Relaxed structures from a DFT study of AlH2I adsorbed on Cu(111)

They can include metastable forms and reference structures, such as a clean host or a free molecule. Learned potentials proposed many of the starting structures, and made any amorphous part.

A slab (AlCu64H2I), relaxed in rev-vdW-DF2 with the first 32 atoms held:
68
Lattice="10.2041 0 0 -5.102 8.837 0 0 0 22.5" pbc="T T F"
Cu 1.276 0.736 6
Cu 3.826 0.736 6
Cu 6.378 0.736 6
Cu 8.929 0.736 6
Cu 0 2.946 6
Cu 2.551 2.946 6
Cu 5.102 2.946 6
Cu 7.653 2.946 6
Cu -1.276 5.155 6
Cu 1.275 5.155 6
Cu 3.826 5.155 6
Cu 6.378 5.155 6
Cu -2.551 7.364 6
Cu 0 7.364 6
Cu 2.551 7.364 6
Cu 5.102 7.364 6
Cu 0 0 8.083
Cu 2.551 0 8.083
Cu 5.102 0 8.083
Cu 7.653 0 8.083
Cu -1.276 2.209 8.083
Cu 1.275 2.209 8.083
Cu 3.826 2.209 8.083
Cu 6.378 2.209 8.083
Cu -2.551 4.418 8.083
Cu 0 4.418 8.083
Cu 2.551 4.418 8.083
Cu 5.102 4.418 8.083
Cu -3.827 6.628 8.083
Cu -1.276 6.628 8.083
Cu 1.276 6.628 8.083
Cu 3.826 6.628 8.083
Cu -0.031 1.494 10.135
Cu 7.614 1.49 10.148
Cu -1.315 3.699 10.148
Cu 1.243 3.699 10.139
Cu 3.8 3.69 10.14
Cu 6.351 3.707 10.133
Cu -2.581 5.912 10.144
Cu -3.854 8.117 10.147
Cu 2.525 1.484 10.156
Cu 5.054 1.472 10.164
Cu -0.031 5.918 10.153
Cu 2.515 5.919 10.16
Cu 5.071 5.903 10.152
Cu -1.3 8.125 10.186
Cu 1.241 8.126 10.166
Cu 3.784 8.115 10.161
Cu 1.194 0.755 12.197
Cu 6.358 0.801 12.227
Cu 8.901 0.776 12.189
Cu -0.046 2.972 12.205
Cu 2.502 2.996 12.202
Cu 5.087 2.993 12.199
Cu 7.615 2.985 12.225
Cu -1.328 5.169 12.204
Cu 1.232 5.154 12.194
Cu 3.799 5.167 12.206
Cu 6.34 5.183 12.211
Cu -0.043 7.345 12.232
Cu -2.615 7.366 12.211
Cu 2.534 7.377 12.237
Cu 5.067 7.378 12.211
Cu 3.703 0.756 12.276
H 3.48 0.64 13.898
Al 4.954 1.56 14.218
I 1.349 8.003 14.629
H 4.997 2.191 15.67

A slab (AlCu64H2I), relaxed in rev-vdW-DF2 with the first 32 atoms held:
68
Lattice="10.2041 0 0 -5.102 8.837 0 0 0 22.5" pbc="T T F"
Cu 1.276 0.736 6
Cu 3.826 0.736 6
Cu 6.378 0.736 6
Cu 8.929 0.736 6
Cu 0 2.946 6
Cu 2.551 2.946 6
Cu 5.102 2.946 6
Cu 7.653 2.946 6
Cu -1.276 5.155 6
Cu 1.275 5.155 6
Cu 3.826 5.155 6
Cu 6.378 5.155 6
Cu -2.551 7.364 6
Cu 0 7.364 6
Cu 2.551 7.364 6
Cu 5.102 7.364 6
Cu 0 0 8.083
Cu 2.551 0 8.083
Cu 5.102 0 8.083
Cu 7.653 0 8.083
Cu -1.276 2.209 8.083
Cu 1.275 2.209 8.083
Cu 3.826 2.209 8.083
Cu 6.378 2.209 8.083
Cu -2.551 4.418 8.083
Cu 0 4.418 8.083
Cu 2.551 4.418 8.083
Cu 5.102 4.418 8.083
Cu -3.827 6.628 8.083
Cu -1.276 6.628 8.083
Cu 1.276 6.628 8.083
Cu 3.826 6.628 8.083
Cu -0.03 1.494 10.144
Cu -1.303 3.698 10.147
Cu -2.582 5.912 10.135
Cu 5.063 5.908 10.148
Cu -3.866 8.117 10.148
Cu -1.308 8.117 10.139
Cu 1.249 8.108 10.14
Cu 3.8 8.125 10.132
Cu 2.52 1.499 10.153
Cu 5.066 1.5 10.16
Cu 7.622 1.484 10.152
Cu 1.252 3.706 10.187
Cu 3.792 3.707 10.166
Cu 6.335 3.697 10.161
Cu -0.026 5.902 10.156
Cu 2.503 5.89 10.163
Cu 3.783 0.736 12.193
Cu 6.35 0.748 12.206
Cu 1.223 0.75 12.204
Cu 8.891 0.764 12.211
Cu -0.064 2.947 12.211
Cu 2.508 2.926 12.233
Cu 5.085 2.958 12.237
Cu 7.618 2.959 12.211
Cu -1.357 5.173 12.198
Cu 3.807 5.22 12.226
Cu 6.35 5.194 12.19
Cu -2.597 7.39 12.205
Cu -0.049 7.415 12.202
Cu 2.536 7.412 12.198
Cu 5.064 7.403 12.225
Cu 1.153 5.175 12.275
H 0.923 5.062 13.894
Al 2.399 5.981 14.217
I 3.895 3.588 14.631
H 2.443 6.608 15.67

A slab (AlCu64H2I), relaxed in rev-vdW-DF2 with the first 32 atoms held:
68
Lattice="10.2041 0 0 -5.102 8.837 0 0 0 22.5" pbc="T T F"
Cu 1.276 0.736 6
Cu 3.826 0.736 6
Cu 6.378 0.736 6
Cu 8.929 0.736 6
Cu 0 2.946 6
Cu 2.551 2.946 6
Cu 5.102 2.946 6
Cu 7.653 2.946 6
Cu -1.276 5.155 6
Cu 1.275 5.155 6
Cu 3.826 5.155 6
Cu 6.378 5.155 6
Cu -2.551 7.364 6
Cu 0 7.364 6
Cu 2.551 7.364 6
Cu 5.102 7.364 6
Cu 0 0 8.083
Cu 2.551 0 8.083
Cu 5.102 0 8.083
Cu 7.653 0 8.083
Cu -1.276 2.209 8.083
Cu 1.275 2.209 8.083
Cu 3.826 2.209 8.083
Cu 6.378 2.209 8.083
Cu -2.551 4.418 8.083
Cu 0 4.418 8.083
Cu 2.551 4.418 8.083
Cu 5.102 4.418 8.083
Cu -3.827 6.628 8.083
Cu -1.276 6.628 8.083
Cu 1.276 6.628 8.083
Cu 3.826 6.628 8.083
Cu 7.622 1.495 10.14
Cu 6.343 3.7 10.136
Cu -2.592 5.908 10.136
Cu -0.038 5.905 10.142
Cu 5.074 5.911 10.149
Cu -3.865 8.129 10.134
Cu -0.021 1.49 10.156
Cu 2.529 1.487 10.188
Cu 5.061 1.488 10.158
Cu -1.298 3.695 10.16
Cu 1.242 3.69 10.153
Cu 3.783 3.694 10.165
Cu 2.52 5.905 10.15
Cu -1.306 8.132 10.153
Cu 1.238 8.118 10.156
Cu 3.798 8.114 10.155
Cu 1.204 0.718 12.232
Cu 8.864 0.748 12.192
Cu 6.37 0.76 12.202
Cu -0.07 2.979 12.232
Cu 2.514 3.01 12.233
Cu 5.072 2.992 12.203
Cu 7.598 2.976 12.205
Cu -1.334 5.19 12.204
Cu 1.23 5.201 12.192
Cu 3.788 5.191 12.21
Cu 6.329 5.171 12.21
Cu -2.625 7.365 12.189
Cu -0.038 7.362 12.206
Cu 2.511 7.383 12.217
Cu 5.052 7.375 12.224
Cu 3.864 0.761 12.275
H 4.078 0.876 13.899
Al -2.491 8.778 14.216
I 1.098 2.328 14.632
H -2.53 8.149 15.669

A slab (AlCu64H2I), relaxed in rev-vdW-DF2 with the first 32 atoms held:
68
Lattice="10.2041 0 0 -5.102 8.837 0 0 0 22.5" pbc="T T F"
Cu 1.276 0.736 6
Cu 3.826 0.736 6
Cu 6.378 0.736 6
Cu 8.929 0.736 6
Cu 0 2.946 6
Cu 2.551 2.946 6
Cu 5.102 2.946 6
Cu 7.653 2.946 6
Cu -1.276 5.155 6
Cu 1.275 5.155 6
Cu 3.826 5.155 6
Cu 6.378 5.155 6
Cu -2.551 7.364 6
Cu 0 7.364 6
Cu 2.551 7.364 6
Cu 5.102 7.364 6
Cu 0 0 8.083
Cu 2.551 0 8.083
Cu 5.102 0 8.083
Cu 7.653 0 8.083
Cu -1.276 2.209 8.083
Cu 1.275 2.209 8.083
Cu 3.826 2.209 8.083
Cu 6.378 2.209 8.083
Cu -2.551 4.418 8.083
Cu 0 4.418 8.083
Cu 2.551 4.418 8.083
Cu 5.102 4.418 8.083
Cu -3.827 6.628 8.083
Cu -1.276 6.628 8.083
Cu 1.276 6.628 8.083
Cu 3.826 6.628 8.083
Cu 2.522 1.494 10.149
Cu -1.312 3.69 10.13
Cu 1.239 3.707 10.147
Cu -0.036 5.908 10.135
Cu 2.516 5.911 10.136
Cu -1.303 8.116 10.144
Cu 3.788 8.117 10.139
Cu -0.033 1.497 10.152
Cu 5.076 1.492 10.154
Cu 7.613 1.5 10.154
Cu 3.806 3.696 10.164
Cu 6.343 3.713 10.191
Cu -2.597 5.905 10.162
Cu 5.081 5.905 10.163
Cu -3.858 8.116 10.155
Cu 1.24 8.136 10.156
Cu 3.768 0.747 12.195
Cu 6.338 0.733 12.235
Cu 8.908 0.749 12.189
Cu 1.236 0.767 12.219
Cu -0.031 2.971 12.229
Cu 2.494 2.968 12.211
Cu 5.026 2.957 12.227
Cu 7.665 2.97 12.224
Cu -1.283 5.166 12.193
Cu 1.236 5.182 12.209
Cu 3.754 5.181 12.198
Cu -2.576 7.409 12.201
Cu -0.044 7.375 12.198
Cu 2.506 7.381 12.201
Cu 5.046 7.422 12.201
Cu 6.294 5.246 12.293
H 6.111 5.372 13.919
Al -2.564 4.536 14.222
I 6.297 2.051 14.632
H -1.977 4.832 15.663

A slab (AlCu64H2I), relaxed in rev-vdW-DF2 with the first 32 atoms held:
68
Lattice="10.2041 0 0 -5.102 8.837 0 0 0 22.5" pbc="T T F"
Cu 1.276 0.736 6
Cu 3.826 0.736 6
Cu 6.378 0.736 6
Cu 8.929 0.736 6
Cu 0 2.946 6
Cu 2.551 2.946 6
Cu 5.102 2.946 6
Cu 7.653 2.946 6
Cu -1.276 5.155 6
Cu 1.275 5.155 6
Cu 3.826 5.155 6
Cu 6.378 5.155 6
Cu -2.551 7.364 6
Cu 0 7.364 6
Cu 2.551 7.364 6
Cu 5.102 7.364 6
Cu 0 0 8.083
Cu 2.551 0 8.083
Cu 5.102 0 8.083
Cu 7.653 0 8.083
Cu -1.276 2.209 8.083
Cu 1.275 2.209 8.083
Cu 3.826 2.209 8.083
Cu 6.378 2.209 8.083
Cu -2.551 4.418 8.083
Cu 0 4.418 8.083
Cu 2.551 4.418 8.083
Cu 5.102 4.418 8.083
Cu -3.827 6.628 8.083
Cu -1.276 6.628 8.083
Cu 1.276 6.628 8.083
Cu 3.826 6.628 8.083
Cu 2.515 1.494 10.149
Cu 5.071 1.493 10.148
Cu 3.791 3.707 10.136
Cu -2.589 5.909 10.126
Cu -0.029 5.918 10.131
Cu 2.513 5.911 10.146
Cu 5.068 5.909 10.145
Cu -3.866 8.121 10.147
Cu 1.244 8.123 10.146
Cu 3.79 8.12 10.142
Cu -0.036 1.508 10.165
Cu 7.617 1.505 10.165
Cu -1.311 3.68 10.191
Cu 1.228 3.7 10.16
Cu 6.354 3.697 10.16
Cu -1.311 8.114 10.152
Cu 1.248 0.739 12.202
Cu 6.314 0.742 12.204
Cu 8.881 0.729 12.184
Cu 3.783 0.755 12.214
Cu 2.537 2.973 12.196
Cu 5.023 2.97 12.195
Cu -1.32 5.235 12.163
Cu 1.233 5.206 12.204
Cu 3.78 5.187 12.204
Cu 6.33 5.205 12.208
Cu -2.598 7.395 12.208
Cu -0.043 7.401 12.211
Cu 2.504 7.388 12.21
Cu 5.056 7.387 12.209
Cu 0.027 2.95 12.285
Cu 7.533 2.953 12.28
H 0.061 2.736 13.916
H 7.49 2.738 13.91
Al -1.327 3.788 14.145
I -1.317 4.885 16.376
